Relaxed point defects in TlNa3I4 (I4/mmm)

Each is one defect in a periodic cell, named by the atoms that it adds and removes. Nearby atoms may have rearranged, and its site needn't be the most stable one. Unless it was free, the lattice is the bulk crystal's, which may come from another functional.

One I vacancy (I47Na36Tl12, charge +1), relaxed in r2SCAN+rVV10:
95
Lattice="0 13.215 0 13.215 6.6075 0 3.3038 -3.3038 -19.6479" pbc="T T T"
I 9.908 0.005 -19.631
I 6.605 3.295 -19.627
I 13.221 3.314 -19.632
I 3.303 6.609 -19.644
I 9.917 6.614 -19.63
I 6.608 9.924 -19.607
I 13.223 9.904 -19.632
Na 3.298 -0.005 -16.74
I 6.549 -0.006 -16.405
Na 6.622 3.302 -16.404
Na 13.199 3.303 -16.401
Na 3.303 6.611 -16.437
I 6.569 6.6 -16.44
Na 9.861 6.609 -16.423
I 13.266 6.61 -16.405
Na 6.617 9.9 -16.397
Na 13.2 9.905 -16.404
Na 9.943 13.216 -16.419
I 13.248 13.217 -16.443
I 3.301 3.228 -16.279
I 9.909 3.303 -16.288
I 9.908 9.913 -16.304
I 3.3 9.981 -16.289
Na 6.571 6.597 -13.279
Na 12.862 6.62 -13.286
Na 6.985 13.209 -13.287
Na 13.251 13.22 -13.281
I 6.6 3.259 -13.163
I 13.224 3.349 -13.16
I 3.31 6.615 -13.152
I 9.77 6.609 -13.154
I 6.599 9.938 -13.164
I 13.22 9.883 -13.168
I 10.058 13.218 -13.154
Tl 3.305 3.242 -12.921
Tl 9.912 3.303 -12.919
Tl 9.912 9.912 -12.927
Tl 3.305 9.989 -12.919
I 6.577 6.6 -10.155
I 13.378 6.605 -10.233
I 6.46 13.201 -10.23
I 13.256 13.214 -10.159
Na 6.608 3.307 -9.798
Na 9.876 6.601 -9.786
Na 6.601 9.89 -9.8
Na 13.215 9.919 -9.812
Na 9.963 13.204 -9.78
Na 13.206 16.508 -9.802
Na 3.308 6.587 -9.737
I 3.308 3.284 -9.506
I 9.91 3.296 -9.511
I 3.302 9.898 -9.505
I 9.908 9.897 -9.517
Na 3.307 -0.01 -9.438
Tl 13.208 6.595 -6.752
Tl 6.606 6.603 -6.722
Tl 6.605 13.211 -6.749
Tl 13.212 13.213 -6.725
I 6.598 3.297 -6.495
I 3.303 6.593 -6.482
I 9.912 6.598 -6.51
I 6.595 9.91 -6.496
I 13.218 9.899 -6.529
I 9.898 13.201 -6.51
I 13.218 16.517 -6.498
Na 3.317 3.31 -6.358
Na 9.902 9.904 -6.372
Na 9.909 16.507 -6.369
Na 3.315 9.877 -6.346
I 3.303 13.203 -6.347
I 6.611 6.609 -3.358
I 13.199 6.596 -3.368
Na 13.22 9.904 -3.359
I 6.622 13.215 -3.372
I 13.213 13.221 -3.352
Na 6.612 3.306 -3.263
Na 9.906 6.611 -3.263
Na 6.612 9.912 -3.264
Na 9.905 13.22 -3.263
Na 13.221 16.519 -3.272
I 3.318 3.311 -3.201
Na 3.304 6.612 -3.246
I 3.311 9.902 -3.177
I 9.906 9.916 -3.218
Na 3.308 13.227 -3.182
I 9.911 16.518 -3.201
I 13.216 9.916 -0.166
Na 3.323 3.308 -0.02
Tl 0.004 6.618 -0.023
Tl 6.613 6.612 -0.02
Tl 13.211 6.603 -0.038
Na 3.313 9.905 -0.01
Na 9.895 9.914 -0.024
Tl 6.614 13.219 -0.033
Na 9.907 16.514 -0.019

One I vacancy (I47Na36Tl12, charge -1), loosely relaxed in r2SCAN+rVV10:
95
Lattice="0 13.215 0 13.215 6.6075 0 3.3038 -3.3038 -19.6479" pbc="T T T"
I 3.304 -0.02 -19.645
Tl 3.303 3.31 -19.634
Tl 9.963 3.305 -19.635
Na 13.24 6.594 -19.645
Tl 9.858 9.911 -19.637
Tl 3.306 9.915 -18.74
I 6.633 0.025 -16.452
I 6.638 6.581 -16.456
Na 3.304 -0.162 -16.387
Na 6.613 3.299 -16.392
Na 13.449 3.305 -16.387
Na 9.916 6.606 -16.393
I 13.191 6.622 -16.443
Na 3.301 6.788 -16.396
Na 6.384 9.907 -16.394
Na 13.214 9.902 -16.388
Na 9.913 13.212 -16.389
I 13.187 13.187 -16.447
I 3.307 3.307 -16.304
I 9.957 3.296 -16.302
I 9.875 9.91 -16.303
Tl 3.304 9.914 -14.051
Na 6.581 -0.011 -13.276
Na 6.594 6.624 -13.277
Na 13.244 6.601 -13.252
Na 13.241 13.232 -13.278
I 6.637 3.309 -13.155
I 3.315 6.625 -13.152
I 9.923 6.62 -13.161
I 6.572 9.915 -13.151
I 13.185 9.92 -13.151
I 9.917 13.212 -13.16
I 3.307 -0.013 -13.147
I 13.253 16.522 -13.145
Tl 3.306 3.306 -12.953
Tl 9.97 3.309 -12.935
Tl 9.86 9.913 -12.936
I 6.628 6.599 -10.143
I 13.202 6.622 -10.093
I 6.618 13.227 -10.147
I 13.211 13.211 -10.147
Na 3.293 -0.068 -9.878
Na 3.321 6.667 -9.881
Na 6.516 9.913 -9.882
Na 13.293 16.538 -9.875
Na 6.607 3.302 -9.841
Na 9.922 6.606 -9.823
Na 13.21 9.906 -9.83
Na 9.921 13.21 -9.833
I 3.3 9.903 -9.622
I 3.302 3.296 -9.504
I 9.921 3.297 -9.5
I 9.895 9.906 -9.501
Tl 6.613 6.605 -6.729
Tl 6.606 13.208 -6.73
Tl 13.219 13.216 -6.726
Tl 13.22 6.606 -6.586
I 6.605 3.302 -6.486
I 3.314 6.598 -6.5
I 9.906 6.601 -6.471
Na 3.295 9.899 -6.466
I 6.599 9.9 -6.495
I 13.207 9.921 -6.472
I 3.313 13.203 -6.491
I 9.909 13.208 -6.486
I 13.212 16.512 -6.484
Na 3.298 3.296 -6.375
Na 9.912 9.905 -6.369
Na 9.919 16.511 -6.372
I 6.628 6.608 -3.35
Na 6.607 3.305 -3.259
Na 3.305 6.616 -3.261
Na 6.609 9.913 -3.263
I 6.592 13.217 -3.348
Na 9.91 13.22 -3.252
I 13.217 13.216 -3.347
I 3.317 3.31 -3.211
Na 9.988 6.612 -3.22
I 13.214 6.608 -3.19
I 3.318 9.908 -3.234
I 9.906 9.922 -3.204
Na 13.218 9.85 -3.217
Na 3.235 13.219 -3.233
I 9.907 16.512 -3.206
Na 13.216 16.583 -3.228
Na 3.28 3.291 -0.002
I 6.605 3.301 -0.015
I 3.325 6.605 -0.015
I 9.961 6.605 0.002
Na 3.274 9.931 -0.015
I 6.607 9.911 -0.017
I 3.25 13.22 -0.009
I 9.888 13.218 -0.009
Na 9.933 16.535 0.002
I 13.213 16.553 -0.004

One Na vacancy (I48Na35Tl12, charge -1), relaxed in r2SCAN+rVV10:
95
Lattice="0 13.215 0 13.215 6.6075 0 3.3038 -3.3038 -19.6479" pbc="T T T"
Tl 3.304 3.309 -19.644
I 6.607 3.299 -19.635
I 13.218 3.303 -19.644
I 6.607 9.907 -19.629
I 13.218 9.907 -19.641
I 6.632 0.001 -16.474
I 6.607 6.606 -16.47
I 13.193 6.607 -16.473
I 13.212 13.216 -16.472
Na 3.303 -0.004 -16.445
Na 6.608 3.293 -16.38
Na 13.225 3.305 -16.377
Na 3.296 6.609 -16.377
Na 9.91 6.607 -16.396
Na 6.608 9.908 -16.371
Na 13.223 9.905 -16.376
Na 9.914 13.214 -16.398
I 3.304 3.329 -16.304
I 9.912 3.303 -16.31
I 3.304 9.883 -16.304
I 9.91 9.911 -16.31
I 3.308 0.007 -13.353
Na 6.548 0 -13.258
Na 6.604 6.615 -13.275
Na 13.28 6.604 -13.262
Na 13.229 13.227 -13.274
I 6.606 3.315 -13.184
I 13.212 3.302 -13.187
I 3.314 6.611 -13.188
I 9.893 6.608 -13.236
I 6.613 9.91 -13.185
I 13.218 9.923 -13.182
I 9.945 13.22 -13.238
Tl 9.915 3.302 -12.887
Tl 9.91 9.91 -12.886
Tl 3.306 3.252 -12.842
Tl 3.305 9.97 -12.84
I 6.663 6.601 -10.158
I 13.046 6.611 -10.177
I 6.794 13.215 -10.174
I 13.167 13.218 -10.162
Na 6.549 3.243 -9.822
Na 3.31 6.599 -9.826
Na 9.897 6.596 -9.828
Na 13.252 9.851 -9.821
Na 6.549 9.971 -9.824
Na 9.93 13.211 -9.827
Na 13.255 16.582 -9.826
I 9.911 3.3 -9.486
I 3.296 3.476 -9.475
I 3.303 9.719 -9.47
I 9.908 9.905 -9.487
Tl 6.596 6.604 -6.76
Tl 13.277 6.604 -6.811
Tl 6.55 13.209 -6.813
Tl 13.229 13.212 -6.763
I 6.618 3.305 -6.462
I 9.925 6.601 -6.461
I 6.617 9.903 -6.456
I 13.193 9.905 -6.463
I 9.9 13.209 -6.464
I 13.198 16.517 -6.465
Na 3.302 3.241 -6.377
I 3.31 6.595 -6.381
Na 3.305 9.944 -6.382
Na 9.908 9.905 -6.372
Na 9.913 16.511 -6.369
I 3.312 13.2 -6.31
Na 6.615 3.297 -3.275
I 6.62 6.606 -3.341
Na 9.911 6.612 -3.275
I 13.187 6.609 -3.347
Na 6.608 9.914 -3.262
Na 13.224 9.904 -3.278
I 6.631 13.217 -3.347
Na 9.903 13.218 -3.273
I 13.203 13.213 -3.337
Na 13.227 16.527 -3.274
I 3.31 3.313 -3.169
Na 3.3 6.611 -3.24
I 3.309 9.893 -3.169
I 9.911 9.911 -3.182
Na 3.294 13.218 -3.222
I 9.917 16.519 -3.187
Na 3.313 3.302 -0.002
Tl 6.607 6.606 0.001
Na 3.298 9.908 -0.003
I 6.603 9.909 -0.009
Na 9.903 9.912 0.002
I 13.212 9.907 -0.019
Tl 6.611 13.213 -0.006
I 6.616 16.511 -0.012
Na 9.917 16.514 -0.008
I 13.213 16.52 -0.011
Tl 13.213 19.819 0.001

One Tl vacancy (I48Na36Tl11, charge -1), relaxed in r2SCAN+rVV10:
95
Lattice="0 13.215 0 13.215 6.6075 0 3.3038 -3.3038 -19.6479" pbc="T T T"
Na 3.313 -0.066 -16.482
Na 13.295 3.301 -16.479
Na 3.313 6.684 -16.482
Na 6.533 9.906 -16.478
I 6.632 0.014 -16.438
Na 6.62 3.3 -16.42
I 6.626 6.594 -16.433
Na 9.912 6.608 -16.418
I 13.198 6.616 -16.435
I 3.304 9.912 -16.414
Na 13.225 9.904 -16.421
Na 9.914 13.215 -16.413
I 13.197 13.201 -16.436
I 3.309 3.307 -16.291
I 9.93 3.307 -16.288
I 9.898 9.91 -16.288
Na 6.601 0.003 -13.285
Na 6.606 6.619 -13.284
Na 13.224 6.62 -13.274
Na 13.224 13.226 -13.279
I 3.307 0.004 -13.172
I 6.609 3.312 -13.155
I 13.215 3.317 -13.164
I 3.31 6.61 -13.172
I 9.921 6.613 -13.158
I 6.607 9.92 -13.167
I 13.217 9.918 -13.153
I 9.919 13.218 -13.16
Tl 3.303 9.913 -13.023
Tl 3.305 3.305 -12.94
Tl 9.915 3.305 -12.936
Tl 9.912 9.917 -12.939
I 6.609 13.22 -10.151
I 6.613 6.611 -10.149
I 13.218 6.614 -10.14
I 13.217 13.22 -10.148
Na 3.305 -0.011 -9.835
Na 6.602 3.306 -9.827
Na 3.316 6.606 -9.839
Na 9.92 6.605 -9.821
Na 6.6 9.914 -9.839
Na 13.204 9.91 -9.817
Na 9.92 13.211 -9.827
Na 13.217 16.527 -9.818
I 3.302 3.297 -9.503
I 9.912 3.297 -9.506
I 3.304 9.904 -9.518
I 9.906 9.907 -9.508
Tl 6.61 6.601 -6.716
Tl 6.601 13.214 -6.716
Tl 13.211 13.214 -6.713
Tl 13.214 6.606 -6.633
I 6.6 3.299 -6.495
I 3.301 6.599 -6.503
I 9.901 6.597 -6.495
I 6.601 9.908 -6.497
I 13.212 9.921 -6.483
I 3.308 13.205 -6.496
I 9.908 13.207 -6.501
I 13.214 16.508 -6.483
Na 3.296 3.293 -6.367
Na 3.297 9.905 -6.374
Na 9.916 9.901 -6.37
Na 9.918 16.514 -6.371
I 6.624 6.609 -3.369
I 6.597 13.214 -3.364
I 13.216 13.214 -3.364
I 13.218 6.611 -3.252
I 3.329 3.318 -3.22
Na 6.609 3.306 -3.244
Na 3.3 6.613 -3.24
Na 9.997 6.617 -3.195
Na 13.216 9.835 -3.178
I 3.325 9.905 -3.224
Na 6.608 9.913 -3.246
I 9.898 9.93 -3.225
Na 3.222 13.219 -3.189
Na 9.909 13.219 -3.241
I 9.895 16.507 -3.219
Na 13.215 16.601 -3.178
Na 3.224 3.244 -0.011
Tl 0.005 6.609 -0.002
I 3.352 6.617 -0.005
Tl 6.734 6.601 -0.004
I 10.125 6.606 -0.013
Na 9.997 9.843 -0.016
I 13.215 9.777 -0.01
I 6.616 9.908 -0.011
I 0.006 10.047 -0.006
Na 3.228 9.967 -0.007
I 3.095 13.214 -0.007
Tl 6.48 13.219 -0.005
I 9.866 13.206 -0.01
I 6.611 16.516 -0.006
Na 9.995 16.588 -0.006

One interstitial I atom (I49Na36Tl12, charge +1), loosely relaxed in r2SCAN+rVV10:
97
Lattice="0 13.215 0 13.215 6.6075 0 3.3038 -3.3038 -19.6479" pbc="T T T"
I 6.588 3.286 -19.624
I 9.912 6.612 -19.615
I 13.232 9.939 -19.622
I 9.909 13.218 -19.61
I 6.648 0.003 -16.447
Na 3.011 0.377 -16.419
Na 6.539 3.318 -16.392
Na 12.657 3.513 -16.397
Na 3.6 6.242 -16.424
I 6.669 6.607 -16.449
Na 9.913 6.606 -16.394
I 13.157 6.605 -16.444
Na 7.162 9.703 -16.414
Na 13.285 9.899 -16.391
Na 9.906 13.215 -16.384
I 13.169 13.216 -16.45
I 15.484 15.546 -16.353
I 3.302 3.309 -16.272
I 9.68 3.262 -16.284
I 10.145 9.955 -16.287
I 4.329 10.881 -16.341
Na 6.601 -0.008 -13.23
I 6.578 3.286 -13.183
Na 6.641 6.59 -13.229
I 9.919 6.612 -13.207
Na 13.191 6.63 -13.216
I 13.24 9.93 -13.174
I 9.914 13.218 -13.195
Na 13.219 13.23 -13.229
I 3.264 0.019 -13.144
I 13.171 3.343 -13.126
I 3.347 6.595 -13.147
I 6.651 9.884 -13.136
Tl 9.867 3.302 -12.87
Tl 3.305 9.911 -12.916
Tl 9.954 9.918 -12.869
Tl 3.303 3.305 -12.824
I 6.627 6.595 -10.134
I 13.202 6.624 -10.103
I 6.609 13.219 -10.143
I 13.217 13.22 -10.143
Na 3.296 0.004 -9.797
Na 6.605 3.308 -9.79
Na 3.32 6.582 -9.8
Na 9.906 6.605 -9.793
Na 6.636 9.912 -9.797
Na 13.212 9.918 -9.789
Na 9.905 13.214 -9.798
Na 13.189 16.523 -9.793
I 3.299 9.906 -9.591
I 3.302 3.299 -9.47
I 9.903 3.298 -9.486
I 9.915 9.911 -9.484
Tl 6.604 6.603 -6.72
Tl 13.207 6.607 -6.69
Tl 6.605 13.215 -6.724
Tl 13.21 13.211 -6.732
I 6.6 3.302 -6.481
I 3.299 6.603 -6.506
I 9.907 6.599 -6.479
I 6.591 9.91 -6.498
I 13.215 9.909 -6.479
I 3.295 13.191 -6.506
I 9.907 13.207 -6.493
I 13.219 16.517 -6.494
Na 3.306 3.295 -6.361
Na 3.31 9.891 -6.414
Na 9.905 9.904 -6.365
Na 9.904 16.51 -6.365
I 6.593 6.603 -3.359
I 6.62 13.218 -3.362
I 13.214 13.214 -3.372
Na 6.617 3.303 -3.268
Na 3.297 6.608 -3.282
Na 9.894 6.622 -3.279
I 13.218 6.608 -3.295
Na 6.614 9.906 -3.278
Na 13.218 9.919 -3.28
Na 3.325 13.21 -3.296
Na 9.905 13.217 -3.278
Na 13.224 16.509 -3.29
I 3.307 3.299 -3.209
I 3.318 9.907 -3.228
I 9.902 9.92 -3.213
I 9.92 16.523 -3.208
Na 3.299 3.287 -0.064
Na 3.328 9.893 -0.072
Na 9.888 9.927 -0.06
Tl 13.214 13.215 -0.07
Na 9.908 16.546 -0.067
Tl 6.573 6.606 -0.041
I 9.879 6.634 -0.02
Tl 13.212 6.607 -0.045
I 0.036 9.898 -0.025
I 13.182 9.922 -0.022
I 3.328 13.186 -0.029
Tl 6.636 13.222 -0.043

One interstitial I atom (I49Na36Tl12, charge -1), relaxed in r2SCAN+rVV10:
97
Lattice="0 13.215 0 13.215 6.6075 0 3.3038 -3.3038 -19.6479" pbc="T T T"
I 9.908 6.606 -19.634
I 6.595 9.904 -19.623
Tl 9.893 9.908 -19.573
Na 13.184 13.184 -19.62
Tl 3.293 9.894 -19.544
I 13.196 6.56 -16.561
I 6.536 -0.038 -16.541
Na 13.197 3.24 -16.464
Na 6.569 3.265 -16.456
Na 3.268 6.555 -16.514
I 6.624 6.581 -16.541
Na 13.168 9.865 -16.509
Na 9.869 13.162 -16.513
I 13.177 13.18 -16.451
Na 3.259 -0.081 -16.413
I 3.297 3.208 -16.446
I 9.857 3.329 -16.351
Na 9.904 6.614 -16.38
Na 6.579 9.864 -16.351
I 3.304 9.864 -16.196
I 9.85 9.874 -16.221
I 3.448 6.47 -13.478
I 9.728 13.275 -13.479
Na 6.558 -0.045 -13.384
I 13.166 3.425 -13.392
Na 6.627 6.594 -13.394
Na 13.185 6.583 -13.395
I 13.211 9.753 -13.439
I 6.576 3.265 -13.283
I 3.291 -0.145 -13.213
I 9.883 6.672 -13.198
I 6.579 9.881 -13.156
Tl 3.262 3.223 -13.052
Na 13.2 13.162 -13.061
Tl 9.895 3.303 -12.987
Tl 3.191 9.692 -12.616
Tl 9.976 10.05 -12.598
I 11.818 11.932 -10.382
I 14.549 14.39 -10.374
I 6.61 6.384 -10.282
I 13.192 6.606 -10.206
I 6.585 13.375 -10.244
Na 3.33 0.179 -10.002
Na 9.869 6.403 -9.951
Na 6.561 10.001 -9.984
Na 6.616 3.288 -9.914
Na 3.703 6.311 -9.623
Na 9.497 13.462 -9.554
Na 13.175 16.855 -9.591
I 3.265 3.256 -9.499
I 9.972 3.315 -9.463
Na 13.309 9.557 -9.543
I 9.35 9.276 -9.207
I 3.713 10.533 -9.223
Tl 13.202 13.194 -7.399
Tl 6.684 6.709 -6.812
Tl 6.523 13.17 -6.733
Tl 13.214 6.587 -6.649
I 6.603 3.33 -6.54
I 3.296 6.606 -6.48
I 13.159 9.931 -6.415
I 9.912 13.194 -6.437
I 13.246 16.461 -6.427
I 3.272 0.171 -6.268
Na 3.303 3.357 -6.316
I 9.935 6.42 -6.285
Na 3.314 9.942 -6.258
Na 9.857 9.852 -6.267
Na 9.907 16.454 -6.306
I 6.566 9.933 -6.148
I 13.204 13.202 -3.575
I 6.583 6.567 -3.408
Na 6.601 3.295 -3.302
Na 3.25 6.626 -3.291
I 13.206 6.596 -3.297
Na 9.943 13.207 -3.262
I 6.614 13.254 -3.326
Na 13.191 16.469 -3.251
I 3.295 3.345 -3.166
Na 9.901 6.57 -3.19
Na 13.223 9.929 -3.245
I 3.259 9.918 -3.134
Na 6.589 9.924 -3.117
I 9.916 9.894 -3.147
Na 3.295 13.245 -3.149
I 9.903 16.476 -3.148
Tl 13.203 13.187 -0.185
Na 3.284 3.305 -0.019
I 6.582 3.3 -0.049
I 3.283 6.606 -0.047
Tl 6.586 6.604 -0.042
I 9.895 6.562 -0.017
Na 3.285 9.908 -0.008
Na 9.913 9.903 -0.023
I 13.201 9.891 -0.037
I 9.898 13.197 -0.047
I 13.189 16.495 -0.04

One interstitial Na atom (I48Na37Tl12, charge +1), relaxed in r2SCAN+rVV10:
97
Lattice="0 13.215 0 13.215 6.6075 0 3.3038 -3.3038 -19.6479" pbc="T T T"
I 6.621 3.292 -19.635
I 13.218 3.264 -19.632
I 16.479 6.617 -19.632
I 16.501 13.218 -19.623
Na 13.561 9.622 -16.635
Na 9.589 13.516 -16.648
I 6.513 -0.005 -16.464
I 13.202 6.55 -16.457
I 6.619 6.61 -16.454
Na 3.278 -0.052 -16.396
Na 6.626 3.339 -16.401
Na 13.222 3.307 -16.404
Na 3.394 6.599 -16.396
Na 9.886 6.585 -16.415
Na 6.52 9.893 -16.407
I 13.251 13.217 -16.403
I 3.392 3.305 -16.282
I 9.922 3.359 -16.297
I 9.769 9.816 -16.342
I 3.274 9.877 -16.285
Na 11.501 11.506 -14.748
Na 6.514 0.018 -13.274
Na 6.667 6.585 -13.281
Na 13.223 6.612 -13.273
I 3.276 0.018 -13.176
I 6.637 3.295 -13.174
I 13.209 3.398 -13.153
I 3.436 6.616 -13.156
I 9.932 6.597 -13.165
I 6.6 9.919 -13.155
I 9.777 13.237 -13.159
I 13.249 9.84 -13.133
Na 13.605 13.557 -13.129
Tl 3.37 3.311 -12.884
Tl 9.917 3.327 -12.884
Tl 3.312 9.945 -12.889
Tl 9.775 9.777 -12.712
I 6.64 6.615 -10.159
I 6.599 13.21 -10.162
I 13.207 6.631 -10.142
I 13.204 13.207 -10.137
Na 3.296 0 -9.791
Na 6.601 3.31 -9.805
Na 3.35 6.595 -9.758
Na 9.912 6.562 -9.75
Na 6.547 9.907 -9.762
Na 13.204 16.543 -9.751
Na 13.237 9.907 -9.715
Na 9.896 13.219 -9.738
I 3.303 3.304 -9.499
I 9.913 3.281 -9.505
I 3.283 9.898 -9.499
I 9.891 9.898 -9.466
Tl 6.611 6.604 -6.733
Tl 13.217 6.607 -6.711
Tl 6.601 13.211 -6.745
Tl 13.222 13.219 -6.689
I 6.606 3.298 -6.504
I 3.311 6.597 -6.481
I 9.914 6.591 -6.477
I 6.598 9.91 -6.479
I 13.202 9.913 -6.465
I 3.305 13.205 -6.496
I 9.913 13.199 -6.489
I 13.21 16.519 -6.477
Na 3.303 3.293 -6.371
Na 3.303 9.898 -6.366
Na 9.911 16.507 -6.374
Na 9.907 9.895 -6.322
I 6.611 6.608 -3.354
I 6.605 13.218 -3.376
Na 6.606 3.297 -3.314
Na 3.305 6.619 -3.261
Na 9.903 6.605 -3.263
I 13.209 6.604 -3.34
Na 6.602 9.915 -3.265
Na 13.209 9.907 -3.254
Na 3.296 13.213 -3.276
Na 9.915 13.212 -3.301
I 13.22 13.215 -3.335
Na 13.216 16.522 -3.258
I 3.299 3.306 -3.21
I 3.3 9.907 -3.19
I 9.907 9.903 -3.184
I 9.913 16.514 -3.213
Na 3.238 3.297 -0.05
I 6.603 3.311 -0.06
Tl 6.614 6.633 -0.05
Tl 6.595 13.212 -0.071
Na 9.916 16.508 -0.056
Tl 0.004 0.002 -0.01
Tl 0.027 6.615 -0.023
Na 3.299 9.905 -0.021
I 6.61 9.922 -0.001
Na 9.896 9.863 -0.033
I 3.303 13.22 -0.005
I 9.912 13.212 -0.046

One interstitial Tl atom (I48Na36Tl13, charge +1), loosely relaxed in r2SCAN+rVV10:
97
Lattice="0 13.215 0 13.215 6.6075 0 3.3038 -3.3038 -19.6479" pbc="T T T"
I 6.62 3.27 -19.637
Tl 16.513 3.303 -19.644
I 16.475 6.626 -19.627
Na 13.613 9.622 -16.658
Na 9.525 13.55 -16.678
I 13.552 13.457 -16.587
I 6.504 -0.009 -16.461
I 6.615 6.566 -16.467
I 13.187 6.578 -16.451
Na 3.275 -0.025 -16.391
Na 6.631 3.325 -16.396
Na 13.258 3.374 -16.449
Na 9.874 6.514 -16.431
Na 3.464 6.615 -16.432
I 9.583 9.636 -16.406
Na 6.454 9.878 -16.425
I 3.401 3.297 -16.279
I 9.935 3.339 -16.274
I 3.312 9.935 -16.268
Tl 11.528 11.588 -14.805
Na 6.43 0.02 -13.261
Na 6.687 6.595 -13.278
I 3.252 -0.003 -13.176
I 6.656 3.319 -13.173
I 13.226 3.38 -13.171
I 3.477 6.602 -13.169
I 9.933 6.646 -13.157
Na 13.216 6.557 -13.228
Na 13.686 13.585 -13.188
I 6.596 9.908 -13.135
Tl 3.399 3.297 -12.862
Tl 9.932 3.367 -12.856
I 13.324 9.691 -12.94
Tl 3.321 9.927 -12.878
I 9.561 13.318 -12.932
Tl 9.78 9.806 -12.709
I 13.193 13.2 -10.182
I 6.642 6.607 -10.14
I 13.196 6.558 -10.088
I 6.503 13.213 -10.123
Na 3.257 -0.012 -9.775
Na 6.602 3.302 -9.8
Na 3.343 6.588 -9.76
Na 6.541 9.911 -9.765
Na 9.906 6.559 -9.735
Na 13.224 9.882 -9.673
Na 9.856 13.228 -9.7
Na 13.193 16.521 -9.743
I 3.296 3.304 -9.487
I 9.901 3.285 -9.493
I 3.273 9.874 -9.497
I 9.881 9.892 -9.475
Tl 6.607 6.603 -6.729
Tl 13.216 6.597 -6.684
Tl 6.598 13.211 -6.739
Tl 13.225 13.214 -6.727
I 6.607 3.299 -6.499
I 3.31 6.591 -6.477
I 9.907 6.599 -6.472
I 6.597 9.908 -6.489
I 13.193 9.907 -6.452
I 3.304 13.203 -6.49
I 9.915 13.195 -6.489
I 13.209 16.508 -6.469
Na 3.305 3.292 -6.367
Na 3.303 9.898 -6.37
Na 9.914 16.507 -6.374
Na 9.896 9.9 -6.325
I 6.609 6.601 -3.358
I 6.606 13.218 -3.375
I 13.22 13.212 -3.35
Na 6.607 3.295 -3.313
Na 3.301 6.616 -3.263
Na 9.906 6.614 -3.277
I 13.213 6.611 -3.32
Na 6.611 9.906 -3.283
Na 3.297 13.212 -3.278
Na 9.916 13.216 -3.302
Na 13.223 16.524 -3.272
I 3.301 3.304 -3.207
I 3.317 9.907 -3.204
I 9.907 9.92 -3.198
Na 13.208 9.909 -3.243
I 9.917 16.519 -3.218
Na 3.238 3.288 -0.05
Na 9.894 9.888 -0.052
Tl 6.587 13.194 -0.086
I 6.623 16.507 -0.052
Na 9.954 16.553 -0.089
Tl 0.027 6.619 -0.033
Tl 6.614 6.613 -0.048
I 9.904 6.625 -0.039
I 0.05 9.899 -0.036
Na 3.322 9.908 -0.027
I 6.616 9.89 -0.025
I 3.289 13.223 -0.029
I 9.906 13.235 -0.043
